Relaxed structures: I4/m Nb21S8(110) on P63/mmc Pt2B(0001)

3 cells of Nb21S8(110) on 16 of Pt2B(0001), with [001] along [10-10]; the film is strained by +0.5% and −1.6% in the plane and +0.7% along its normal. The learned potential PET-MAD placed the film on the substrate, for up to three pairs of terminations. DFT then relaxed up to 6 Å on each side of the interface, with the rest of the substrate held and the rest of the film rigid, and the same atoms of each slab alone.

The interface (48 B, 63 Nb, 96 Pt and 24 S atoms), relaxed in r2SCAN+rVV10:
231
Lattice="-8.7698 5.0633 0 -10.2315 -7.5949 0 0 0 40.32" pbc="T T F"
Pt -10.229 -5.912 7.139
Pt -14.614 -3.38 7.139
Pt -11.691 -3.38 7.139
Pt -8.768 -3.38 7.139
Pt -5.844 -3.38 7.139
Pt -16.076 -0.848 7.139
Pt -13.153 -0.848 7.139
Pt -10.229 -0.848 7.139
Pt -7.306 -0.848 7.139
Pt -4.383 -0.848 7.139
Pt -1.46 -0.848 7.139
Pt -11.691 1.683 7.139
Pt -8.768 1.683 7.139
Pt -5.844 1.683 7.139
Pt -2.921 1.683 7.139
Pt -7.306 4.215 7.139
B -11.688 -6.752 8.481
B -16.073 -4.22 8.481
B -13.15 -4.22 8.481
B -10.226 -4.22 8.481
B -7.303 -4.22 8.481
B -17.535 -1.689 8.481
B -14.611 -1.689 8.481
B -11.688 -1.689 8.481
B -8.765 -1.689 8.481
B -5.842 -1.689 8.481
B -2.918 -1.689 8.481
B -13.15 0.843 8.481
B -10.226 0.843 8.481
B -7.303 0.843 8.481
B -4.38 0.843 8.481
B -8.765 3.375 8.481
Pt -13.151 -5.904 9.934
Pt -10.228 -5.904 9.934
Pt -17.536 -3.373 9.934
Pt -14.613 -3.373 9.934
Pt -11.69 -3.373 9.934
Pt -8.766 -3.373 9.934
Pt -5.843 -3.373 9.934
Pt -16.074 -0.841 9.934
Pt -13.151 -0.841 9.934
Pt -10.228 -0.841 9.934
Pt -7.305 -0.841 9.934
Pt -4.381 -0.841 9.934
Pt -1.458 -0.841 9.934
Pt -11.69 1.691 9.934
Pt -8.766 1.691 9.934
Pt -5.843 1.691 9.934
Pt -13.155 -4.219 12.308
Pt -10.231 -4.219 12.308
Pt -7.308 -4.219 12.308
Pt -17.54 -1.688 12.308
Pt -14.616 -1.688 12.308
Pt -11.693 -1.688 12.308
Pt -8.77 -1.688 12.308
Pt -5.846 -1.688 12.308
Pt -2.923 -1.688 12.308
Pt -13.155 0.844 12.308
Pt -10.231 0.844 12.308
Pt -7.308 0.844 12.308
Pt -4.385 0.844 12.308
Pt -1.462 0.844 12.308
Pt -8.77 3.376 12.308
Pt -5.847 3.375 12.308
B -10.231 -5.907 13.695
B -14.616 -3.375 13.695
B -11.693 -3.375 13.695
B -8.77 -3.376 13.695
B -5.846 -3.376 13.695
B -16.078 -0.844 13.695
B -13.155 -0.844 13.695
B -10.231 -0.844 13.695
B -7.308 -0.844 13.695
B -4.385 -0.844 13.695
B -1.462 -0.844 13.695
B -11.693 1.688 13.695
B -8.77 1.688 13.695
B -5.846 1.688 13.695
B -2.923 1.688 13.695
B -7.308 4.219 13.695
Pt -13.155 -4.219 15.081
Pt -10.231 -4.219 15.081
Pt -7.308 -4.219 15.081
Pt -17.54 -1.688 15.081
Pt -14.616 -1.688 15.081
Pt -11.693 -1.688 15.081
Pt -8.77 -1.688 15.081
Pt -5.846 -1.688 15.081
Pt -2.923 -1.688 15.081
Pt -13.155 0.844 15.081
Pt -10.231 0.844 15.081
Pt -7.308 0.844 15.081
Pt -4.385 0.844 15.081
Pt -1.462 0.844 15.081
Pt -8.77 3.376 15.081
Pt -5.847 3.375 15.081
B -11.648 -6.758 17.243
B -3.201 -1.69 17.198
B -4.457 1.355 17.209
Pt -9.937 -5.682 17.264
Pt -11.036 -3.163 17.305
Pt -13.082 -1.198 17.331
Pt -15.878 -0.708 17.424
Pt -5.011 -0.634 17.388
Pt -6.419 1.963 17.365
Pt -9.553 -0.599 17.472
Pt -9.98 3.91 17.505
Pt -12.963 -5.25 17.642
Pt -8.201 -3.081 17.639
Pt -5.434 -3.514 17.73
Pt -17.495 -3.027 17.729
Pt -11.482 1.341 17.669
B -14.724 -2.29 17.933
B -11.258 -1.422 18.389
B -8.65 -6.366 18.847
Pt -15.167 -3.966 18.93
B -12.89 0.181 18.936
Pt -8.877 1.788 18.927
B -9.74 -3.482 19.02
B -5.603 -1.779 19.124
B -6.796 -3.143 19.347
B -8.648 3.898 19.286
Pt -3.521 -1.635 19.433
B -9.08 -0.539 19.448
Pt -6.913 -0.062 19.384
B -6.736 2.076 19.5
B -13.232 -4.617 19.672
B -10.842 1.782 19.655
Pt -10.241 -5.32 19.872
Pt -11.689 -3.069 19.894
Pt -13.932 -1.585 19.945
Pt -4.02 1.142 19.985
Pt -7.648 -4.985 20.119
Pt -1.427 -0.006 20.141
Pt -11.195 -0.405 20.288
Pt -8.426 -2.323 20.403
Pt -13.998 0.995 20.628
B -6.557 3.245 20.757
Pt -17.704 -2.425 20.892
Pt -5.791 -1.526 21.415
Pt -8.769 0.23 21.454
Pt -12.188 -5.113 21.601
Pt -14.901 -3.585 21.574
Pt -11.63 1.923 21.593
Nb -9.051 2.927 21.754
Nb -6.215 1.222 21.852
Nb -3.309 -0.492 21.989
Nb -9.52 -4.36 22.22
Nb -12.45 -2.431 22.305
Nb -15.285 -0.971 22.254
Nb -0.845 0.428 23.022
Nb -7.957 -1.678 23.194
Nb -6.751 3.788 23.165
Nb -5.001 -3.325 23.332
Nb -10.836 0.02 23.291
Nb -3.876 2.084 23.252
S -7.415 -4.089 23.736
S -10.322 -2.425 23.678
S -13.249 -0.647 23.83
Nb -5.382 -0.593 24.033
Nb -8.287 1.108 24.031
Nb -11.173 2.807 24.071
Nb -8.709 -6.309 24.258
Nb -11.626 -4.622 24.331
Nb -14.534 -2.916 24.371
Nb -2.901 0.287 25.147
Nb -8.752 3.684 25.125
Nb -5.849 1.977 25.156
Nb -9.165 -3.741 25.483
Nb -12.048 -2.055 25.51
Nb -15.019 -0.36 25.519
S -7.107 -0.222 25.745
S -4.186 -1.906 25.752
S -10.011 1.47 25.765
Nb -6.593 -2.685 26.077
Nb -9.49 -0.995 26.074
Nb -12.412 0.693 26.084
Nb -10.713 -6.481 26.259
Nb -13.65 -4.797 26.281
Nb -16.589 -3.096 26.263
Nb -5.018 0.024 27.24
Nb -7.943 1.714 27.228
Nb -10.867 3.401 27.226
Nb -8.249 -5.59 27.626
Nb -11.172 -3.902 27.626
Nb -14.095 -2.214 27.626
S -6.096 -1.825 28.348
S -9.019 -0.137 28.348
Nb -2.571 0.902 28.296
S -11.942 1.55 28.348
Nb -5.494 2.59 28.296
Nb -8.417 4.278 28.296
Nb -8.494 -2.613 28.487
Nb -11.417 -0.925 28.487
Nb -14.34 0.763 28.487
S -10.479 -6.05 28.821
S -13.402 -4.363 28.821
S -16.325 -2.675 28.821
S -7.698 -4.611 29.841
S -10.622 -2.923 29.841
Nb -3.992 -1.555 29.77
S -13.545 -1.235 29.841
Nb -6.915 0.132 29.77
Nb -9.839 1.82 29.77
Nb -1.321 -0.309 30.594
Nb -4.244 1.379 30.594
Nb -7.168 3.066 30.594
Nb -11.751 -4.886 30.728
Nb -14.675 -3.198 30.728
Nb -17.598 -1.511 30.728
Nb -6.521 -2.581 30.798
Nb -9.444 -0.893 30.798
Nb -12.367 0.795 30.798
Nb -9.107 -3.678 31.735
Nb -12.031 -1.991 31.735
Nb -14.954 -0.303 31.735
S -5.32 -0.491 31.752
S -8.243 1.196 31.752
S -11.167 2.884 31.752
S -2.474 1.074 32.416
S -5.397 2.762 32.416
S -8.32 4.449 32.416
Nb -4.65 -2.712 32.671
Nb -7.574 -1.024 32.671
Nb -10.497 0.663 32.671
Nb -10.338 -5.801 32.816
Nb -13.261 -4.113 32.816
Nb -16.184 -2.426 32.816
S -7.034 -3.463 33.231
S -9.957 -1.775 33.231
S -12.88 -0.087 33.231

The strained slab of I4/m Nb21S8(110) alone (63 Nb and 24 S atoms), relaxed in r2SCAN+rVV10:
87
Lattice="-8.7698 5.0633 0 -10.2315 -7.5949 0 0 0 25.6" pbc="T T F"
Nb -3.33 -0.205 7.184
Nb -6.253 1.483 7.184
Nb -9.177 3.169 7.184
Nb -9.694 -4.5 7.615
Nb -12.609 -2.816 7.616
Nb -15.534 -1.126 7.615
Nb -11.146 -7.007 8.211
Nb -14.069 -5.319 8.211
Nb -16.993 -3.631 8.212
S -7.474 -4.028 8.606
S -10.396 -2.339 8.616
S -13.319 -0.653 8.609
Nb -5.125 -3.328 8.723
Nb -8.046 -1.639 8.723
Nb -10.97 0.05 8.723
Nb -5.378 -0.401 9.018
Nb -8.302 1.286 9.018
Nb -11.225 2.974 9.018
Nb -8.716 -6.184 9.51
Nb -11.64 -4.497 9.513
Nb -14.563 -2.809 9.511
Nb -2.953 0.427 10.249
Nb -5.876 2.115 10.249
Nb -8.799 3.803 10.249
Nb -9.153 -3.568 10.616
Nb -12.078 -1.88 10.617
Nb -15 -0.192 10.616
S -4.238 -1.795 10.793
S -7.162 -0.107 10.793
S -10.085 1.58 10.793
Nb -6.615 -2.548 11.259
Nb -9.538 -0.86 11.259
Nb -12.461 0.828 11.259
Nb -10.769 -6.362 11.428
Nb -13.693 -4.674 11.428
Nb -16.616 -2.986 11.427
Nb -2.139 -1.533 12.279
Nb -5.062 0.155 12.279
Nb -7.986 1.842 12.279
Nb -8.28 -5.439 12.767
Nb -11.203 -3.752 12.767
Nb -14.126 -2.064 12.767
Nb -2.601 1.053 13.437
Nb -5.525 2.74 13.437
Nb -8.448 4.428 13.437
S -6.126 -1.675 13.489
S -9.05 0.013 13.489
S -11.973 1.7 13.489
Nb -5.601 -4.15 13.628
Nb -8.524 -2.463 13.628
Nb -11.448 -0.775 13.628
S -10.509 -5.9 13.962
S -13.433 -4.212 13.962
S -16.356 -2.525 13.962
Nb -4.023 -1.405 14.912
Nb -6.946 0.283 14.912
Nb -9.869 1.97 14.912
S -7.729 -4.461 14.982
S -10.652 -2.773 14.982
S -13.576 -1.085 14.982
Nb -1.352 -0.159 15.735
Nb -4.275 1.529 15.735
Nb -7.198 3.217 15.735
Nb -8.859 -6.424 15.869
Nb -11.782 -4.736 15.869
Nb -14.705 -3.048 15.869
Nb -6.551 -2.43 15.939
Nb -9.475 -0.743 15.939
Nb -12.398 0.945 15.939
Nb -9.138 -3.528 16.876
Nb -12.061 -1.84 16.876
S -5.351 -0.341 16.893
Nb -14.985 -0.153 16.876
S -8.274 1.347 16.893
S -11.197 3.034 16.893
S -2.505 1.224 17.557
S -5.428 2.912 17.557
S -8.351 4.6 17.557
Nb -4.681 -2.562 17.812
Nb -7.604 -0.874 17.812
Nb -10.527 0.814 17.812
Nb -10.369 -5.651 17.957
Nb -13.292 -3.963 17.957
Nb -16.215 -2.275 17.957
S -7.065 -3.312 18.372
S -9.988 -1.625 18.372
S -12.911 0.063 18.372
